Relaxed surfaces of TiV2 (I4/mmm)

Miller indices refer to the conventional cell with roughly a = 3.1 Å, c = 9.4 Å. A slab's termination, or an adsorbate's site, needn't be the most stable one. Unless it was free, the lattice is the bulk crystal's, which may come from another functional.

A (110) slab (4 Ti and 8 V atoms), relaxed in RPBE:
12
Lattice="4.3896 0 0 -2.1948 4.7126 0 0 0 21.2845" pbc="T T F"
Ti 0 0 7.409
V 2.195 1.727 7.506
V 0 2.986 7.506
Ti 2.195 0 9.535
V 0 1.684 9.509
V 2.195 3.029 9.509
Ti 0 0 11.749
V 2.195 1.684 11.776
V 0 3.029 11.776
V 0 1.727 13.779
V 2.195 2.986 13.779
Ti 2.195 0 13.875

A (110) slab with CO added as an adsorbate (1 C, 1 O, 12 Ti and 24 V atoms), relaxed in RPBE with the first 18 atoms held:
38
Lattice="-6.5844 4.7126 0 -6.5844 -4.7126 0 0 0 21.2845" pbc="T T F"
Ti -8.779 0 6.159
Ti -4.39 0 6.159
Ti 0 0 6.159
V -8.779 -2.986 6.256
V -4.39 -2.986 6.256
V -6.584 -1.727 6.256
V -6.584 1.727 6.256
V -8.779 2.986 6.256
V -4.39 2.986 6.256
V -6.584 -3.029 8.259
V -8.779 -1.684 8.259
V -4.39 -1.684 8.259
Ti -10.974 0 8.285
Ti -6.584 0 8.285
Ti -2.195 0 8.285
V -8.779 1.684 8.259
V -4.39 1.684 8.259
V -6.584 3.029 8.259
Ti -4.399 0.003 10.448
V -8.774 -3.025 10.531
V -4.391 -3.023 10.532
Ti -8.769 -0.011 10.533
V -6.601 1.686 10.528
V -8.791 2.991 10.534
V -4.389 3.02 10.501
Ti -6.588 4.689 10.496
V -6.564 -1.704 10.555
V -8.842 -1.765 12.512
V -4.368 -1.68 12.536
V -4.408 1.671 12.497
V -6.57 3.001 12.541
Ti -6.566 0.004 12.591
Ti -2.22 -0.009 12.59
V -8.737 1.707 12.601
V -6.621 -3.118 12.67
Ti -10.96 -0.042 12.701
C -5.126 -3.066 13.833
O -10.377 1.606 14.03

A (110) slab with CO added as an adsorbate (1 C, 1 O, 12 Ti and 24 V atoms), relaxed in RPBE with the first 18 atoms held:
38
Lattice="-6.5844 4.7126 0 -6.5844 -4.7126 0 0 0 21.2845" pbc="T T F"
Ti -8.779 0 6.159
Ti -4.39 0 6.159
Ti 0 0 6.159
V -8.779 -2.986 6.256
V -4.39 -2.986 6.256
V -6.584 -1.727 6.256
V -6.584 1.727 6.256
V -8.779 2.986 6.256
V -4.39 2.986 6.256
V -6.584 -3.029 8.259
V -8.779 -1.684 8.259
V -4.39 -1.684 8.259
Ti -10.974 0 8.285
Ti -6.584 0 8.285
Ti -2.195 0 8.285
V -8.779 1.684 8.259
V -4.39 1.684 8.259
V -6.584 3.029 8.259
V -8.774 -3.036 10.422
V -8.781 3.053 10.426
Ti -13.145 0.015 10.485
Ti -4.405 0.006 10.463
V -6.602 1.707 10.506
V -4.391 3.024 10.527
V -4.389 -3.036 10.57
V -6.592 -1.698 10.556
Ti -8.768 -0.022 10.657
V -6.454 -3.009 12.496
V -4.4 -1.602 12.506
V -4.457 1.648 12.545
V -6.55 3.02 12.513
V -8.917 -1.951 12.617
Ti -2.178 0.01 12.581
V -8.733 1.888 12.57
Ti -10.903 -0.015 12.692
Ti -6.665 0.035 12.767
C -8.821 0.025 13.255
O -7.972 -0.861 13.997

A (110) slab with CO added as an adsorbate (1 C, 1 O, 12 Ti and 24 V atoms), relaxed in RPBE with the first 18 atoms held:
38
Lattice="-6.5844 4.7126 0 -6.5844 -4.7126 0 0 0 21.2845" pbc="T T F"
Ti -8.779 0 6.159
Ti -4.39 0 6.159
Ti 0 0 6.159
V -8.779 -2.986 6.256
V -4.39 -2.986 6.256
V -6.584 -1.727 6.256
V -6.584 1.727 6.256
V -8.779 2.986 6.256
V -4.39 2.986 6.256
V -6.584 -3.029 8.259
V -8.779 -1.684 8.259
V -4.39 -1.684 8.259
Ti -10.974 0 8.285
Ti -6.584 0 8.285
Ti -2.195 0 8.285
V -8.779 1.684 8.259
V -4.39 1.684 8.259
V -6.584 3.029 8.259
V -8.784 -3.004 10.529
V -4.39 -3.031 10.549
V -6.56 -1.678 10.54
Ti -8.776 0 10.457
Ti -4.375 0 10.479
Ti -0.03 0 10.478
V -6.56 1.678 10.54
V -8.784 3.004 10.529
V -4.39 3.031 10.549
V -6.599 -3.004 12.465
V -4.325 -1.725 12.479
V -4.325 1.725 12.479
V -6.599 3.004 12.465
V -8.777 -1.569 12.63
Ti -2.175 0 12.595
V -8.777 1.569 12.63
Ti -6.477 0 12.725
Ti -11.041 0 12.793
C -9.384 0 13.853
O -8.049 0 14.051
